Relaxed structures from a DFT study of SiMe3(NMe2) adsorbed on α-cristobalite SiO2(101) with 2.4 OSiMe3 and 2.4 OH per nm²

They can include metastable forms and reference structures, such as a clean host or a free molecule. Learned potentials proposed many of the starting structures, and made any amorphous part.

A slab (C17H63NO64Si37), relaxed in r2SCAN+rVV10 with the first 40 atoms held:
182
Lattice="12.8567 0 0 -2.0524 12.6918 0 0 0 33" pbc="T T F"
H 7.08 2.814 5
H 3.353 5.987 5
H -0.375 9.16 5
H 8.755 12.333 5
H 1.73 0.184 5.474
H 10.859 3.357 5.474
H 7.132 6.53 5.474
H 3.405 9.703 5.474
O 5.86 1.102 6.332
O 2.133 4.275 6.332
O 11.262 7.448 6.332
O 7.535 10.621 6.332
Si 6.589 2.542 6.355
Si 2.862 5.715 6.355
Si -0.866 8.888 6.355
Si 8.264 12.061 6.355
Si 2.254 0.294 6.843
O 9.267 0.518 6.773
Si 11.383 3.467 6.843
O 5.539 3.691 6.773
Si 7.656 6.64 6.843
O 1.812 6.864 6.773
Si 3.929 9.813 6.843
O 10.941 10.037 6.773
O 0 2.816 6.898
O 9.129 5.989 6.898
O 5.402 9.162 6.898
O 1.675 12.335 6.898
Si 5.232 0.017 7.345
O 2.383 1.84 7.29
Si 1.505 3.19 7.345
O 11.512 5.013 7.29
Si 10.634 6.363 7.345
O 7.785 8.186 7.29
Si 6.907 9.536 7.345
O 4.058 11.358 7.29
O 7.806 2.577 7.414
O 4.078 5.75 7.414
O 0.351 8.923 7.414
O 9.48 12.096 7.414
Si 9.107 1.718 7.847
Si 5.378 4.896 7.837
Si 1.648 8.067 7.839
Si 10.775 11.235 7.847
O 10.408 2.674 7.864
O 6.682 5.847 7.864
O 2.956 9.017 7.865
O -0.773 12.186 7.867
O 5.259 0.656 8.831
O 10.664 7.003 8.828
O 6.935 10.156 8.846
O 1.52 3.794 8.854
O 8.938 1.101 9.327
O 5.178 4.305 9.321
O 1.445 7.473 9.323
O 10.557 10.619 9.323
O 6.005 8.157 10.246
O 2.188 11.356 10.178
Si 4.883 0.141 10.313
O 0.554 1.863 10.326
O 9.772 5.004 10.259
Si 10.341 6.515 10.331
Si 6.586 9.662 10.344
Si 1.182 3.348 10.378
O 7.451 3.829 10.607
O 3.703 6.964 10.597
O -0.073 10.052 10.631
O 11.157 0.578 10.727
Si 9.642 1.119 10.785
Si 5.922 4.305 10.751
Si 2.196 7.51 10.751
Si -1.578 10.625 10.768
O 3.775 1.097 10.999
O 9.21 7.467 10.99
O 5.465 10.608 11.03
O 0.122 4.361 11.058
O 6.202 0.171 11.234
O 11.676 6.624 11.223
Si 5.161 7.204 11.248
Si 1.4 10.385 11.211
Si 12.636 0.862 11.34
O 2.534 3.394 11.269
Si 8.922 4.044 11.253
O 7.888 9.72 11.291
O 9.644 2.615 11.39
O 5.91 5.784 11.418
O 2.235 9.011 11.359
O -1.493 12.125 11.368
O 8.794 0.138 11.745
O 5.132 3.267 11.694
Si 3.73 2.476 11.845
O 1.404 6.558 11.771
O 10.444 9.683 11.784
Si 0.007 5.747 11.88
Si 9.084 8.813 11.885
Si 5.363 11.998 11.86
O 8.862 4.67 12.747
O 5.078 7.853 12.735
O 1.331 11.049 12.689
O -0.223 1.537 12.791
H 8.448 5.532 12.847
H 4.76 8.761 12.799
H 0.955 11.934 12.751
H 9.44 11.668 13.297
H 6.337 2.043 13.38
O 3.525 2.117 13.403
O -0.277 5.533 13.445
O 8.791 8.395 13.403
O 5.073 11.679 13.41
H 3.704 5.264 13.511
H -0.036 8.618 13.476
H 12.535 1.027 13.645
H 8.013 1.831 13.878
H 11.145 8.318 13.939
H 0.964 3.743 14.049
H -1.215 11.448 13.964
H 5.197 4.503 14.065
C 6.973 1.715 14.203
H 6.843 6.095 14.236
H 8.284 12.649 14.197
C 4.163 4.721 14.341
C -0.681 8.246 14.278
C 9.131 11.967 14.302
H 6.576 10.071 14.479
H 4.183 0.019 14.6
H 2.268 7.054 14.562
Si 3.277 3.127 14.711
Si 4.622 12.635 14.705
Si -0.148 6.535 14.765
H 8.791 11.064 14.821
H 1.035 2.239 14.934
C 1.442 3.25 14.892
Si 8.095 8.124 14.882
H 6.826 2.408 15.035
H 8.373 5.622 15.009
C 7.56 6.349 15.022
H 5.686 8.635 14.977
H 2.742 11.096 14.957
C -1.404 11.813 14.977
N 10.243 12.64 14.99
H -0.554 8.927 15.124
C 6.603 9.202 15.137
H 4.183 5.395 15.199
C 2.884 12.16 15.161
H -0.541 12.403 15.294
C 1.606 6.723 15.365
H 11.139 2.715 15.458
H -1.477 10.933 15.63
H 9.724 1.728 15.808
H 1.148 3.77 15.806
H 10.645 5.58 15.765
H 2.024 5.817 15.8
H 6.749 12.24 15.924
H 7.029 6.231 15.972
C 11.672 5.743 16.095
H 1.614 7.497 16.139
C 10.689 2.052 16.201
H 10.216 7.863 16.161
C 9.341 8.505 16.214
H 9.681 9.54 16.173
H 6.598 9.565 16.167
H 2.713 12.329 16.226
C 5.694 12.28 16.183
H 5.021 2.207 16.267
C 3.95 2.403 16.291
H -0.769 4.767 16.351
Si 11.83 0.623 16.564
H 3.439 1.482 16.573
H 5.426 11.343 16.672
H 7.614 0.395 16.911
H 11.649 6.342 17.008
H 1.05 1.961 17.102
H 10.492 2.638 17.102
H 3.765 3.135 17.084
H 8.213 11.405 17.146
H 8.87 8.353 17.189
C 0.479 1.147 17.538
C 8.976 12.003 17.642
H 1.152 0.302 17.7
H 9.736 11.318 18.028
H 0.136 1.471 18.525
H 8.502 12.479 18.505

A slab (C17H63NO64Si37), relaxed in r2SCAN+rVV10 with the first 40 atoms held:
182
Lattice="12.8567 0 0 -2.0524 12.6918 0 0 0 33" pbc="T T F"
H 7.08 2.814 5
H 3.353 5.987 5
H -0.375 9.16 5
H 8.755 12.333 5
H 1.73 0.184 5.474
H 10.859 3.357 5.474
H 7.132 6.53 5.474
H 3.405 9.703 5.474
O 5.86 1.102 6.332
O 2.133 4.275 6.332
O 11.262 7.448 6.332
O 7.535 10.621 6.332
Si 6.589 2.542 6.355
Si 2.862 5.715 6.355
Si -0.866 8.888 6.355
Si 8.264 12.061 6.355
Si 2.254 0.294 6.843
O 9.267 0.518 6.773
Si 11.383 3.467 6.843
O 5.539 3.691 6.773
Si 7.656 6.64 6.843
O 1.812 6.864 6.773
Si 3.929 9.813 6.843
O 10.941 10.037 6.773
O 0 2.816 6.898
O 9.129 5.989 6.898
O 5.402 9.162 6.898
O 1.675 12.335 6.898
Si 5.232 0.017 7.345
O 2.383 1.84 7.29
Si 1.505 3.19 7.345
O 11.512 5.013 7.29
Si 10.634 6.363 7.345
O 7.785 8.186 7.29
Si 6.907 9.536 7.345
O 4.058 11.358 7.29
O 7.806 2.577 7.414
O 4.078 5.75 7.414
O 0.351 8.923 7.414
O 9.48 12.096 7.414
Si 9.104 1.724 7.832
Si 5.377 4.892 7.848
Si 1.648 8.067 7.842
O 10.411 2.671 7.866
O 6.681 5.845 7.866
O 2.957 9.014 7.866
Si 10.778 11.235 7.855
O -0.773 12.189 7.865
O 5.277 0.637 8.834
O 1.551 3.801 8.844
O 10.679 6.997 8.832
O 6.909 10.148 8.851
O 8.877 1.126 9.305
O 5.184 4.298 9.336
O 1.421 7.487 9.328
O 10.587 10.644 9.348
O 9.579 5.07 10.198
O 2.123 11.401 10.23
Si 4.833 0.186 10.316
O 0.493 1.872 10.264
Si 1.124 3.358 10.337
Si 10.236 6.545 10.317
O 5.846 8.235 10.281
Si 6.489 9.717 10.353
O 11.095 0.581 10.642
Si 9.6 1.17 10.743
O 3.606 6.926 10.691
O 7.36 3.769 10.769
Si 5.848 4.328 10.81
Si 2.109 7.518 10.785
O -0.115 10.105 10.8
Si -1.626 10.672 10.835
O 3.719 1.211 10.875
O 0.009 4.375 10.911
O 9.134 7.569 10.899
O 5.393 10.726 10.987
O 6.103 0.243 11.305
Si 12.55 0.89 11.276
O 9.689 2.681 11.319
O 2.39 3.417 11.336
Si 8.87 4.072 11.26
O 11.508 6.566 11.307
Si 5.075 7.23 11.29
O 7.769 9.761 11.332
Si 1.389 10.426 11.302
O 5.892 5.839 11.398
O 2.191 9.023 11.386
O -1.565 12.184 11.416
O 8.726 0.253 11.725
Si 3.623 2.501 11.847
O 4.975 3.385 11.78
Si -0.1 5.692 11.845
O 1.243 6.589 11.771
O 10.342 9.746 11.813
Si 8.992 8.857 11.875
Si 5.31 12.09 11.864
O 12.458 1.527 12.764
O 8.947 4.691 12.757
O 5.016 7.834 12.796
O 1.445 11.079 12.787
H 12.109 2.418 12.865
H 4.564 8.673 12.929
H 1.126 11.98 12.909
H 8.416 5.47 12.953
O 3.382 1.971 13.346
O -0.302 5.237 13.373
O 8.713 8.352 13.369
O 5.139 11.802 13.436
H 7.646 2.262 13.477
H -0.216 8.283 13.613
H 10.943 7.848 13.803
H 6.011 1.841 13.984
H 6.611 6.145 13.986
H 3.597 4.99 14.065
H 6.312 9.845 14.136
H 9.957 0.854 14.171
C 7.058 1.835 14.293
C -0.946 7.841 14.299
H 0.821 3.441 14.472
H -0.425 10.862 14.477
H -1.386 12.35 14.532
H 5.076 4.169 14.569
Si 7.65 0.113 14.699
H 10.677 10.78 14.662
H 7.918 11.865 14.688
Si 3.152 2.668 14.846
C 4.021 4.316 14.814
Si -0.409 6.13 14.782
Si 7.941 8.088 14.814
C 9.51 0.146 14.872
C 7.24 6.361 14.852
H 7.998 5.583 14.958
H 1.986 6.728 14.953
C -1.278 11.341 14.955
H 0.885 1.777 15.05
C 6.59 9.338 15.059
H 7.166 2.505 15.15
C 1.327 2.768 15.164
H -1.016 8.501 15.164
H 10.267 5.128 15.367
H 1.196 9.272 15.432
H 5.69 8.867 15.461
C 1.246 6.278 15.619
H 1.836 10.899 15.559
H 6.588 6.283 15.727
H 3.969 4.824 15.78
C 11.247 5.19 15.847
H 6.916 10.099 15.769
H 9.792 0.459 15.881
H 3.458 0.541 16.036
H 11.61 4.168 15.981
H 1.638 5.325 15.969
C 3.882 1.545 16.128
H 4.966 1.473 16.07
C 1.478 10.049 16.144
H 3.712 12.016 16.092
H 1.131 3.107 16.185
H 9.902 7.478 16.223
C 9.16 8.275 16.206
H 9.69 9.23 16.164
C 4.783 12.154 16.24
N -1.105 11.396 16.393
H 1.142 6.937 16.486
H 5.198 11.196 16.549
H 12.531 0.355 16.7
H 2.321 9.669 16.729
H 11.125 5.633 16.838
H 9.684 11.477 16.873
H 6.969 0.168 17.064
H 3.623 1.915 17.124
C 10.626 12.018 17.056
H 8.616 8.241 17.155
Si 0.084 10.52 17.294
H -0.952 8.233 17.409
C -0.605 8.98 18.125
H 10.781 12.059 18.136
H 1.251 12.477 18.311
C 0.742 11.589 18.686
H 0.153 8.511 18.759
H -1.455 9.231 18.765
H 1.461 11.017 19.28
H -0.046 11.916 19.367

A slab (C17H63NO64Si37), relaxed in r2SCAN+rVV10 with the first 40 atoms held:
182
Lattice="12.8567 0 0 -2.0524 12.6918 0 0 0 33" pbc="T T F"
H 7.08 2.814 5
H 3.353 5.987 5
H -0.375 9.16 5
H 8.755 12.333 5
H 1.73 0.184 5.474
H 10.859 3.357 5.474
H 7.132 6.53 5.474
H 3.405 9.703 5.474
O 5.86 1.102 6.332
O 2.133 4.275 6.332
O 11.262 7.448 6.332
O 7.535 10.621 6.332
Si 6.589 2.542 6.355
Si 2.862 5.715 6.355
Si -0.866 8.888 6.355
Si 8.264 12.061 6.355
Si 2.254 0.294 6.843
O 9.267 0.518 6.773
Si 11.383 3.467 6.843
O 5.539 3.691 6.773
Si 7.656 6.64 6.843
O 1.812 6.864 6.773
Si 3.929 9.813 6.843
O 10.941 10.037 6.773
O 0 2.816 6.898
O 9.129 5.989 6.898
O 5.402 9.162 6.898
O 1.675 12.335 6.898
Si 5.232 0.017 7.345
O 2.383 1.84 7.29
Si 1.505 3.19 7.345
O 11.512 5.013 7.29
Si 10.634 6.363 7.345
O 7.785 8.186 7.29
Si 6.907 9.536 7.345
O 4.058 11.358 7.29
O 7.806 2.577 7.414
O 4.078 5.75 7.414
O 0.351 8.923 7.414
O 9.48 12.096 7.414
Si 9.108 1.718 7.845
Si 5.377 4.896 7.838
Si 1.649 8.067 7.839
Si 10.775 11.235 7.846
O 10.408 2.676 7.865
O 6.682 5.847 7.865
O 2.956 9.017 7.865
O -0.773 12.185 7.867
O 5.26 0.645 8.837
O 10.668 7.004 8.826
O 6.928 10.159 8.845
O 1.525 3.8 8.85
O 8.952 1.099 9.326
O 5.176 4.305 9.322
O 1.448 7.47 9.321
O 10.544 10.621 9.322
O 2.137 11.378 10.193
Si 4.843 0.16 10.319
O 0.506 1.88 10.287
O 9.693 5.043 10.252
Si 10.296 6.541 10.326
O 5.947 8.197 10.258
Si 6.548 9.695 10.345
Si 1.144 3.362 10.365
O 3.678 6.948 10.647
O -0.103 10.028 10.637
O 7.416 3.795 10.654
O 11.137 0.565 10.801
Si 9.631 1.138 10.794
Si 5.896 4.313 10.764
Si 2.174 7.516 10.759
Si -1.597 10.633 10.769
O 9.173 7.528 10.939
O 3.736 1.145 10.962
O 0.076 4.391 11.007
O 5.435 10.668 11.004
Si 1.365 10.385 11.216
O 6.138 0.195 11.279
Si 12.644 0.871 11.334
O 2.465 3.405 11.3
Si 8.894 4.056 11.259
O 11.607 6.631 11.253
Si 5.144 7.216 11.266
O 2.229 9.025 11.349
O 7.836 9.756 11.311
O -1.474 12.14 11.343
O 9.664 2.647 11.368
O 5.922 5.807 11.402
O 5.068 3.317 11.716
O 8.737 0.203 11.76
O 1.346 6.587 11.771
O 10.4 9.727 11.794
Si 3.681 2.496 11.85
Si -0.038 5.753 11.867
Si 9.046 8.846 11.873
Si 5.323 12.034 11.872
O 1.278 11.031 12.7
O -0.121 1.572 12.769
O 8.861 4.667 12.761
O 5.085 7.846 12.763
H 0.779 11.85 12.788
H 8.398 5.5 12.892
H 4.751 8.744 12.852
H 8.73 12.366 13.281
O 3.491 2.109 13.404
O -0.298 5.499 13.431
O 8.761 8.388 13.38
O 5.062 11.683 13.422
H 6.194 2.031 13.49
H -0.072 8.592 13.478
H 12.456 1.173 13.638
H 3.753 5.243 13.578
H 7.901 1.829 13.866
H 11.104 8.256 13.893
H 10.293 1.885 13.971
H 0.945 3.716 14.063
H 5.214 4.447 14.166
H 9.811 11.336 14.223
C 6.89 1.695 14.26
H 6.799 6.121 14.256
C -0.731 8.208 14.262
C 9.025 12.092 14.297
C 4.176 4.678 14.414
H 6.523 10.036 14.393
H 2.229 7.019 14.536
H 2.087 12.662 14.564
Si 3.255 3.092 14.734
Si 4.572 12.601 14.732
Si -0.181 6.503 14.753
H 8.148 11.635 14.77
C 1.425 3.253 14.923
Si 8.082 8.14 14.869
H 2.689 11.049 14.931
N 11.573 0.582 15.019
C 10.593 1.676 15.001
H 1.002 2.252 15.021
H 8.338 5.638 15.012
C 7.531 6.371 15.03
H 6.793 2.367 15.116
H 5.682 8.656 15.089
H -0.641 8.889 15.112
C 6.605 9.237 15.131
C 2.827 12.112 15.142
H 4.179 5.336 15.285
H 11.046 2.586 15.394
C 1.57 6.717 15.353
H 9.688 1.453 15.58
H -0.359 12.557 15.633
H 10.604 5.549 15.725
H -1.214 11.021 15.66
H 1.161 3.821 15.815
H 1.996 5.834 15.825
H 7.012 6.262 15.987
H 9.812 9.502 16.017
C 11.633 5.683 16.063
H 1.576 7.525 16.092
H 6.663 9.701 16.116
H 6.649 12.196 16.103
H 10.173 7.787 16.164
C 9.367 8.517 16.163
C -1.042 11.94 16.223
H 2.628 12.277 16.202
H 4.953 2.091 16.302
C 3.891 2.331 16.312
H 12.037 4.691 16.279
C 5.573 12.228 16.26
Si 12.29 0.177 16.587
H 3.337 1.433 16.589
H 5.267 11.286 16.718
H 7.422 0.333 16.983
H 11.62 6.246 16.999
H 3.727 3.071 17.104
H 8.585 11.025 17.07
H -0.525 11.664 17.147
H 8.903 8.505 17.154
H 0.604 2.304 17.252
C -0.225 1.7 17.613
C 9.047 11.848 17.613
H 11.751 2.339 17.698
H 8.245 12.48 18.003
H 9.571 11.418 18.472
H 0.023 1.363 18.624

A slab (C17H63NO64Si37), relaxed in r2SCAN+rVV10 with the first 40 atoms held:
182
Lattice="12.8567 0 0 -2.0524 12.6918 0 0 0 33" pbc="T T F"
H 7.08 2.814 5
H 3.353 5.987 5
H -0.375 9.16 5
H 8.755 12.333 5
H 1.73 0.184 5.474
H 10.859 3.357 5.474
H 7.132 6.53 5.474
H 3.405 9.703 5.474
O 5.86 1.102 6.332
O 2.133 4.275 6.332
O 11.262 7.448 6.332
O 7.535 10.621 6.332
Si 6.589 2.542 6.355
Si 2.862 5.715 6.355
Si -0.866 8.888 6.355
Si 8.264 12.061 6.355
Si 2.254 0.294 6.843
O 9.267 0.518 6.773
Si 11.383 3.467 6.843
O 5.539 3.691 6.773
Si 7.656 6.64 6.843
O 1.812 6.864 6.773
Si 3.929 9.813 6.843
O 10.941 10.037 6.773
O 0 2.816 6.898
O 9.129 5.989 6.898
O 5.402 9.162 6.898
O 1.675 12.335 6.898
Si 5.232 0.017 7.345
O 2.383 1.84 7.29
Si 1.505 3.19 7.345
O 11.512 5.013 7.29
Si 10.634 6.363 7.345
O 7.785 8.186 7.29
Si 6.907 9.536 7.345
O 4.058 11.358 7.29
O 7.806 2.577 7.414
O 4.078 5.75 7.414
O 0.351 8.923 7.414
O 9.48 12.096 7.414
Si 9.105 1.724 7.832
Si 5.377 4.892 7.846
Si 1.648 8.067 7.84
O 10.411 2.672 7.865
O 6.681 5.845 7.865
O 2.956 9.015 7.866
Si 10.778 11.235 7.855
O -0.774 12.19 7.866
O 5.267 0.643 8.834
O 1.538 3.8 8.848
O 10.682 7 8.83
O 6.912 10.152 8.848
O 8.89 1.125 9.307
O 5.186 4.296 9.334
O 1.429 7.473 9.322
O 10.59 10.64 9.346
O 9.63 5.052 10.202
O 2.139 11.39 10.218
Si 4.845 0.176 10.319
O 0.525 1.867 10.294
Si 10.265 6.536 10.319
O 5.883 8.212 10.268
Si 6.508 9.701 10.347
Si 1.148 3.356 10.352
O 11.118 0.586 10.643
Si 9.617 1.158 10.743
O 7.388 3.773 10.726
O 3.635 6.916 10.665
Si 5.872 4.316 10.796
Si 2.139 7.506 10.77
O -0.1 10.094 10.783
Si -1.612 10.659 10.828
O 3.735 1.183 10.918
O 9.152 7.542 10.916
O 0.04 4.359 10.967
O 5.405 10.694 10.994
O 6.134 0.228 11.283
Si 12.572 0.878 11.291
O 9.691 2.664 11.337
O 2.439 3.42 11.318
Si 8.889 4.064 11.252
O 11.549 6.572 11.292
Si 5.101 7.214 11.277
O 7.797 9.754 11.31
Si 1.407 10.409 11.284
O 5.91 5.821 11.401
O 2.221 9.013 11.358
O -1.549 12.167 11.418
O 8.754 0.218 11.714
O 5.023 3.353 11.768
O 1.285 6.581 11.77
O 10.363 9.727 11.808
Si 3.654 2.497 11.859
Si -0.069 5.705 11.863
Si 9.008 8.844 11.872
Si 5.329 12.069 11.854
O 8.938 4.691 12.746
O 12.476 1.493 12.79
O 5.033 7.827 12.779
O 1.471 11.04 12.775
H 12.114 2.378 12.897
H 8.437 5.495 12.915
H 4.619 8.688 12.896
H 1.051 11.889 12.945
O 3.404 2.026 13.376
O -0.287 5.314 13.406
O 8.703 8.356 13.365
O 5.148 11.784 13.425
H 7.755 2.218 13.453
H -0.201 8.376 13.568
H 10.963 7.959 13.827
H 6.087 1.886 13.916
H 3.559 5.093 13.894
H 6.676 6.125 14.131
H -1.111 10.849 14.134
H 9.989 0.606 14.153
H 6.346 9.886 14.198
C 7.122 1.832 14.256
C -0.909 7.954 14.289
H 5.072 4.328 14.386
H 0.847 3.512 14.495
H -0.508 12.468 14.523
Si 7.627 0.092 14.699
C 4.026 4.474 14.666
Si 3.204 2.811 14.836
Si -0.356 6.256 14.787
Si 7.978 8.112 14.835
C 7.371 6.355 14.943
H 2.038 6.872 14.861
C -1.087 11.615 14.918
C 9.475 0.072 14.956
H 8.164 5.606 14.966
H 7.836 11.755 15
H 7.24 2.511 15.105
H -0.94 8.63 15.148
C 6.538 9.266 15.073
H 10.749 11.964 15.076
H 0.953 1.882 15.16
C 1.385 2.884 15.207
H 0.932 9.839 15.232
H 5.626 8.706 15.287
H 10.347 5.26 15.473
H 4.006 5.041 15.599
C 1.321 6.448 15.569
H 1.5 11.459 15.596
H 9.724 0.571 15.897
C 11.34 5.346 15.92
H 6.804 6.248 15.872
H 6.729 9.933 15.915
H 5.101 1.743 16.04
H 1.734 5.519 15.958
H 9.737 9.4 16.008
C 0.856 10.648 15.964
H 3.595 12.075 15.981
H 11.713 4.332 16.086
N -0.516 11.085 16.139
C 4.026 1.829 16.18
H 1.212 3.279 16.212
H 9.99 7.674 16.242
C 9.227 8.448 16.172
C 4.663 12.149 16.189
H 3.606 0.824 16.257
H 1.23 7.151 16.403
H 5.012 11.158 16.48
H 11.242 5.828 16.895
H 1.273 10.293 16.91
H 6.843 0.125 17.044
H 12.033 0.336 17.123
H 3.854 2.324 17.14
H 8.716 8.505 17.138
H 9.327 11.389 17.134
C 10.016 12.066 17.64
Si -1.098 11.403 17.738
H 1.908 0.963 18.195
H 11.18 9.046 18.26
H 1.01 12.401 18.644
C -0.051 12.666 18.649
C -1.048 9.811 18.722
H 9.637 12.227 18.653
H -0.034 9.41 18.792
H 1.689 0.056 19.694
H -1.402 9.971 19.744
